Relaxed structures from a DFT study of the (211) twin boundary in rutile SnO2

They can include metastable forms and reference structures, such as a clean host or a free molecule. Learned potentials proposed many of the starting structures, and made any amorphous part.

One form of the boundary (68 O and 34 Sn atoms), relaxed in r2SCAN:
102
Lattice="5.7357 0 0 2.1636 7.1324 0.0003 -1.7862 1.9797 30.1008" pbc="T T T"
O 6.066 2.564 0.361
O 3.201 2.242 0.731
Sn 4.838 0.996 0.88
Sn 5.926 4.555 0.889
O 2.9 6.873 1.041
O 5.777 6.552 1.389
O 4.282 4.544 2.149
O 1.425 4.22 2.515
Sn 4.134 6.545 2.643
Sn 3.064 2.97 2.671
O 4.71 1.736 2.802
O 1.824 1.406 3.127
O 2.523 6.535 3.952
O 5.408 6.232 4.224
Sn 0.208 1.425 4.418
Sn 1.288 4.955 4.44
O 2.89 3.671 4.63
O 5.756 3.414 4.936
O 4.299 1.411 5.66
O 1.541 1.262 5.949
Sn 5.209 6.956 6.116
Sn 4.169 3.39 6.239
O 6.736 5.543 6.388
O 3.884 5.375 6.569
Sn 1.186 1.766 7.967
O 5.351 3.125 7.967
O 2.638 3.367 7.968
Sn 2.338 5.566 7.969
O 2.046 7.468 7.968
O 5.043 7.656 7.969
O 3.885 5.375 9.366
O 1 5.543 9.55
Sn 4.17 3.39 9.696
Sn 5.209 6.956 9.821
O 1.542 1.262 9.987
O 4.299 1.411 10.275
O 5.754 3.414 11.001
O 2.887 3.671 11.303
Sn 0.209 1.424 11.516
Sn 1.285 4.956 11.5
O 5.405 6.233 11.714
O 2.523 6.535 11.984
O 1.822 1.406 12.813
O 4.706 1.729 13.128
Sn 3.067 2.97 13.258
Sn 4.129 6.543 13.298
O 1.43 4.224 13.425
O 4.285 4.542 13.785
O 5.775 6.55 14.547
O 2.896 6.863 14.902
Sn -0.893 0.99 15.05
Sn 0.189 4.557 15.05
O 3.217 2.251 15.199
O 0.338 2.563 15.554
O 1.828 4.571 16.316
O 4.683 4.89 16.676
Sn 1.984 2.57 16.803
Sn 3.046 6.143 16.842
O 1.407 7.385 16.973
O 4.292 7.707 17.288
O 3.591 2.579 18.116
O 0.708 2.88 18.387
Sn 4.828 4.157 18.601
Sn 5.904 7.69 18.585
O 3.226 5.442 18.797
O 0.359 5.699 19.099
O 1.814 7.702 19.826
O 4.572 7.851 20.114
Sn 0.904 2.157 20.279
Sn 1.944 5.724 20.405
O 5.113 3.57 20.551
O 2.229 3.738 20.735
O 1.07 1.458 22.132
O 4.068 1.646 22.133
Sn 3.776 3.547 22.132
O 3.475 5.746 22.133
O 0.762 5.988 22.133
Sn 4.928 7.348 22.133
O 2.23 3.738 23.531
O -0.622 3.571 23.713
Sn 1.944 5.724 23.862
Sn 0.904 2.157 23.985
O 4.572 7.851 24.152
O 1.814 7.703 24.441
O 0.357 5.7 25.164
O 3.224 5.443 25.471
Sn 4.825 4.158 25.661
Sn 5.905 7.689 25.682
O 0.705 2.881 25.877
O 3.591 2.578 26.149
O 4.289 7.707 26.974
O 1.404 7.378 27.299
Sn 3.049 6.143 27.43
Sn 1.98 2.569 27.458
O 4.688 4.894 27.586
O 1.831 4.569 27.951
O 0.336 2.562 28.712
O 3.213 2.24 29.06
Sn 0.187 4.559 29.211
Sn 1.276 8.117 29.221
O 2.912 6.871 29.37
O 0.047 6.549 29.739

One form of the boundary (72 O and 36 Sn atoms), relaxed in r2SCAN:
108
Lattice="5.7357 0 0 2.1636 7.1324 0 0 0 32.1269" pbc="T T T"
O 7.132 6.131 0.35
O 4.275 5.755 0.753
Sn 4.831 0.995 0.865
Sn 5.947 4.546 0.919
O 1.873 3.34 1.016
O 4.731 2.974 1.451
O 3.189 0.979 2.115
O 0.326 0.61 2.466
Sn 3.055 2.98 2.666
Sn 4.159 6.518 2.657
O 5.814 5.302 2.843
O 2.938 4.965 3.251
O 1.384 2.982 3.862
Sn 5.884 1.375 4.339
O 4.224 2.603 4.304
O 1.821 0.163 4.538
Sn 7.03 4.936 4.514
O 6.852 6.929 4.981
O 5.342 4.935 5.75
O 5.918 2.171 6.162
O 2.545 4.634 6.247
Sn 5.129 6.974 6.171
Sn 4.196 3.307 6.288
O 2.907 1.806 6.746
O 3.399 7.093 7.38
O 6.227 6.692 7.843
Sn 1.162 2.004 7.936
Sn 2.244 5.57 8.128
O 5.145 3.126 8.221
O 2.317 3.526 8.683
O 3.989 5.373 9.318
O 1.463 1.067 9.817
Sn 5.278 6.874 9.775
Sn 4.048 3.408 9.893
O 7 5.737 9.901
O 4.26 1.369 10.313
O 5.77 3.363 11.083
Sn 5.949 1.37 11.55
O 2.902 3.729 11.525
Sn 6.965 4.941 11.724
O 5.306 6.169 11.759
O 2.466 6.548 12.202
O 1.857 1.399 12.813
O 4.732 1.736 13.221
Sn 3.077 2.952 13.407
Sn 4.137 6.546 13.398
O 1.408 4.176 13.598
O 4.271 4.545 13.949
O 5.813 6.54 14.612
O 2.955 6.906 15.048
Sn 4.865 0.98 15.144
Sn 5.913 4.561 15.198
O 3.193 2.189 15.311
O 6.05 2.565 15.714
O 1.849 4.567 16.413
O 4.706 4.943 16.816
Sn 1.987 2.571 16.929
Sn 3.034 6.152 16.983
O 4.944 0.226 17.079
O 2.087 0.593 17.515
O 3.629 2.588 18.178
O 6.491 2.956 18.529
Sn 3.763 0.587 18.729
Sn 4.822 4.18 18.72
O 3.167 5.396 18.906
O 6.043 5.733 19.314
O 5.434 0.584 19.925
O 2.594 0.964 20.368
Sn 0.934 2.192 20.403
O 4.997 3.404 20.602
Sn 1.951 5.762 20.577
O 2.129 3.769 21.044
O 3.639 5.764 21.814
O 0.899 1.395 22.226
Sn 3.852 3.725 22.234
O 6.436 6.065 22.31
Sn 2.622 0.259 22.351
O 3.91 1.76 22.809
O 5.582 3.606 23.443
O 2.754 4.007 23.906
Sn 5.655 1.563 23.999
Sn 6.737 5.129 24.191
O 1.672 0.441 24.284
O 4.5 0.04 24.747
O 4.992 5.326 25.381
Sn 3.703 3.825 25.839
O 5.354 2.499 25.88
Sn 2.77 0.159 25.956
O 1.981 4.961 25.965
O 2.558 2.197 26.377
O 1.047 0.203 27.146
Sn 0.869 2.196 27.613
O 6.079 6.97 27.589
O 3.675 4.53 27.823
Sn 2.016 5.758 27.788
O 6.515 4.151 28.265
O 4.961 2.167 28.876
O 2.085 1.83 29.284
Sn 3.74 0.614 29.47
Sn 4.845 4.153 29.461
O 7.573 6.522 29.661
O 4.71 6.154 30.012
O 3.168 4.159 30.676
O 6.026 3.793 31.111
Sn 1.952 2.586 31.208
Sn 3.068 6.137 31.261
O 3.625 1.377 31.374
O 0.767 1.001 31.777

One form of the boundary (136 O and 68 Sn atoms), relaxed in r2SCAN:
204
Lattice="11.4714 0 0 2.1636 7.1324 0 3.9477 1.976 30.2078" pbc="T T T"
O 6.049 2.569 0.34
O 11.784 2.567 0.338
O 3.171 2.203 0.714
O 8.914 2.211 0.759
Sn 4.839 0.99 0.872
Sn 10.573 0.995 0.887
Sn 11.667 4.549 0.912
Sn 5.93 4.563 0.88
O 2.924 6.909 1.033
O 8.653 6.887 1.045
O 11.529 6.546 1.424
O 5.794 6.552 1.421
O 9.991 4.538 2.139
O 4.254 4.558 2.057
O 7.139 4.191 2.527
O 12.84 4.188 2.54
Sn 3.041 2.976 2.609
Sn 8.791 2.956 2.684
Sn 4.126 6.533 2.654
Sn 9.882 6.523 2.66
O 10.458 1.749 2.82
O 4.714 1.751 2.773
O 1.856 1.392 3.24
O 7.573 1.374 3.173
O 2.478 6.533 3.913
O 8.248 6.505 3.948
O 5.361 6.17 4.26
O 11.131 6.168 4.277
Sn 5.907 1.379 4.402
O 3.045 3.815 4.441
Sn 7.01 4.939 4.445
Sn 11.654 1.389 4.461
Sn 12.8 4.932 4.511
O 8.631 3.674 4.639
O 5.798 3.359 4.949
O 11.532 3.39 5.016
O 4.217 1.367 5.585
O 9.977 1.406 5.671
O 7.206 1.227 5.979
Sn 4.163 3.373 6.138
Sn 10.879 6.959 6.133
O 1.234 0.926 6.169
Sn 5.166 6.916 6.164
Sn 9.882 3.358 6.253
O 6.729 5.518 6.401
O 12.558 5.771 6.462
O 9.637 5.334 6.624
O 3.911 5.352 6.656
O 2.254 3.386 6.8
O 2.962 0.627 7.992
O 8.633 0.554 7.998
Sn 6.855 1.76 7.998
Sn 12.851 1.974 7.995
O 11.02 2.944 7.995
O 5.208 3.045 7.997
O 8.325 3.352 7.997
Sn 13.769 5.128 7.998
Sn 8.049 5.517 7.995
O 7.773 7.416 7.999
O 2.255 3.385 9.192
O 3.913 5.352 9.334
O 9.634 5.333 9.37
O 12.557 5.769 9.533
O 6.73 5.515 9.588
Sn 9.88 3.356 9.736
O 12.705 0.923 9.817
Sn 5.17 6.917 9.819
Sn 4.162 3.374 9.856
Sn 10.878 6.957 9.862
O 7.206 1.227 10.018
O 9.977 1.404 10.319
O 4.217 1.367 10.405
O 5.798 3.359 11.044
O 11.529 3.388 10.971
O 8.63 3.672 11.355
Sn 11.655 1.388 11.526
Sn 7.012 4.937 11.546
Sn 12.796 4.931 11.485
Sn 5.904 1.379 11.593
O 3.047 3.82 11.553
O 5.364 6.169 11.723
O 11.126 6.168 11.719
O 8.246 6.505 12.047
O 13.949 6.533 12.075
O 1.858 1.393 12.742
O 7.566 1.375 12.831
O 10.448 1.746 13.164
O 4.712 1.751 13.219
Sn 8.784 2.957 13.311
Sn 4.136 6.531 13.322
Sn 9.876 6.522 13.338
Sn 3.038 2.979 13.385
O 12.827 4.181 13.446
O 7.139 4.196 13.469
O 9.984 4.536 13.856
O 4.252 4.559 13.942
O 11.522 6.54 14.569
O 5.799 6.552 14.565
O 14.407 6.923 14.934
O 8.654 6.877 14.961
Sn 10.57 0.992 15.087
Sn 11.65 4.54 15.086
Sn 5.933 4.568 15.122
Sn 7.013 8.116 15.12
O 8.929 2.231 15.247
O 3.175 2.185 15.274
O 6.061 2.568 15.639
O 11.784 2.556 15.643
O 13.331 4.549 16.266
O 7.598 4.572 16.352
O 10.444 4.912 16.739
O 4.756 4.928 16.762
Sn 14.545 6.129 16.823
Sn 7.706 2.587 16.87
Sn 13.447 2.578 16.886
Sn 8.799 6.151 16.896
O 7.135 7.362 17.044
O 12.871 7.358 16.989
O 10.016 7.733 17.377
O 15.725 7.715 17.466
O 3.634 2.575 18.133
O 9.337 2.603 18.161
O 6.457 2.94 18.489
O 12.218 2.94 18.485
Sn 11.678 7.729 18.615
Sn 4.786 4.178 18.723
Sn 10.571 4.171 18.662
O 14.535 5.288 18.655
Sn 5.928 7.72 18.682
O 8.953 5.436 18.853
O 6.053 5.72 19.236
O 11.784 5.749 19.164
O 13.366 7.742 19.803
O 7.606 7.704 19.889
O 10.376 7.882 20.189
Sn 6.705 2.152 20.346
Sn 12.413 2.192 20.388
Sn 13.42 5.734 20.352
O 4.878 8.185 20.391
Sn 7.703 5.753 20.471
O 10.853 3.593 20.619
O 5.026 3.339 20.675
O 7.949 3.775 20.837
O 13.67 3.756 20.874
O 15.328 5.724 21.016
O 9.809 1.692 22.209
Sn 9.534 3.591 22.213
Sn 3.813 3.98 22.21
O 9.258 5.756 22.211
O 12.375 6.064 22.211
O 6.562 6.164 22.213
Sn 4.732 7.135 22.213
Sn 10.728 7.348 22.21
O 14.621 8.482 22.216
O 8.95 8.554 22.21
O 15.328 5.722 23.407
O 7.946 3.774 23.584
O 13.671 3.756 23.551
O 5.024 3.337 23.746
O 10.854 3.59 23.807
Sn 12.417 2.192 24.044
Sn 7.7 5.751 23.954
O 16.349 8.182 24.039
Sn 6.703 2.149 24.075
Sn 13.42 5.735 24.07
O 10.377 7.882 24.229
O 7.605 7.703 24.537
O 13.365 7.741 24.622
O 6.051 5.718 25.192
O 11.784 5.749 25.258
O 8.951 5.434 25.568
Sn 4.782 4.176 25.697
Sn 5.929 7.72 25.747
Sn 10.573 4.17 25.763
O 14.538 5.293 25.767
Sn 11.676 7.729 25.806
O 6.452 2.94 25.931
O 12.222 2.938 25.948
O 9.335 2.604 26.259
O 15.105 2.576 26.295
O 10.01 7.734 27.035
O 15.727 7.716 26.968
O 7.125 7.36 27.388
O 12.869 7.357 27.435
Sn 7.7 2.585 27.548
Sn 8.792 6.152 27.524
Sn 13.457 2.576 27.554
Sn 14.541 6.132 27.599
O 4.742 4.92 27.668
O 10.443 4.917 27.681
O 7.591 4.57 28.068
O 13.328 4.551 28.151
O 6.054 2.562 28.784
O 11.788 2.556 28.787
O 8.93 2.222 29.163
O 14.659 2.199 29.174
Sn 11.653 4.545 29.328
Sn 5.915 4.559 29.295
Sn 7.01 8.114 29.321
Sn 12.744 8.119 29.336
O 8.668 6.897 29.449
O 14.412 6.905 29.494
O 5.799 6.542 29.87
O 11.534 6.539 29.867

One form of the boundary (68 O and 34 Sn atoms), relaxed in r2SCAN:
102
Lattice="5.7357 0 0 2.1636 7.1324 0.0001 -1.787 1.9727 30.2604" pbc="T T T"
O 3.163 2.572 0.315
O 6.014 2.171 0.742
Sn 1.969 0.989 0.877
Sn 3.067 4.557 0.903
O 5.807 6.922 1.038
O 2.941 6.546 1.453
O 1.362 4.552 2.047
Sn 5.902 2.962 2.624
O 4.218 4.161 2.55
Sn 7.006 6.513 2.668
O 1.86 1.764 2.786
O 4.734 1.362 3.283
O 5.337 6.506 3.908
O 2.486 6.113 4.306
Sn 3.014 1.347 4.44
O 5.915 3.82 4.451
Sn 4.182 4.917 4.512
O 2.964 3.337 5.019
O 1.285 1.374 5.57
Sn 1.27 3.346 6.147
O 4.03 0.894 6.203
Sn 2.239 6.931 6.17
O 3.953 5.766 6.469
O 6.798 5.317 6.691
O 5.095 3.371 6.815
O 0.11 0.655 8.007
Sn 4.178 1.977 8.01
O 2.305 2.891 8.009
Sn 5.149 5.112 8.009
O 5.094 3.372 9.207
O 1.062 5.316 9.327
O 3.954 5.765 9.548
O 4.031 0.892 9.815
Sn 2.241 6.929 9.842
Sn 1.268 3.345 9.875
O 1.285 1.372 10.446
O 2.965 3.335 10.995
Sn 4.184 4.913 11.506
Sn 3.012 1.348 11.578
O 5.919 3.82 11.574
O 2.488 6.109 11.705
O 5.337 6.506 12.11
O 4.733 1.363 12.735
O 1.851 1.767 13.229
Sn 1.28 6.51 13.337
Sn 0.155 2.966 13.407
O 4.202 4.155 13.464
O 1.352 4.555 13.983
O 2.943 6.543 14.56
O 5.826 6.937 14.966
Sn 1.974 0.987 15.13
Sn 3.056 4.553 15.13
O 0.286 2.169 15.294
O 3.169 2.563 15.7
O 4.76 4.551 16.277
O 1.91 4.95 16.796
Sn 4.832 2.596 16.923
Sn 5.957 6.139 16.854
O 4.261 7.339 17.031
O 1.379 7.742 17.526
O 0.776 2.6 18.151
O 3.624 2.996 18.555
O 0.193 5.285 18.686
Sn 3.1 7.758 18.682
Sn 1.928 4.193 18.754
O 3.147 5.771 19.265
O 4.827 7.734 19.814
Sn 3.871 2.176 20.418
Sn 4.844 5.761 20.386
O 2.081 8.213 20.446
O 2.158 3.34 20.713
O 5.05 3.79 20.933
O 1.018 5.734 21.053
Sn 0.963 3.994 22.252
O 3.807 6.215 22.251
Sn 1.934 7.129 22.25
O 6.002 8.451 22.253
O 1.017 5.734 23.446
O -0.685 3.788 23.57
O 2.159 3.339 23.791
Sn 3.873 2.175 24.09
Sn 4.842 5.76 24.114
O 2.082 8.212 24.057
O 4.827 7.732 24.691
O 3.148 5.769 25.241
Sn 1.93 4.189 25.749
O 0.197 5.286 25.81
Sn 3.099 7.758 25.82
O 3.626 2.993 25.954
O 0.775 2.6 26.352
O 1.379 7.743 26.977
O 4.252 7.342 27.474
Sn -0.894 2.593 27.592
Sn 0.21 6.144 27.636
O 1.894 4.945 27.71
O 4.75 4.553 28.214
O 3.171 2.559 28.807
O 0.306 2.184 29.223
Sn 3.045 4.549 29.358
Sn 4.143 8.116 29.384
O 0.098 6.934 29.518
O 2.949 6.534 29.945
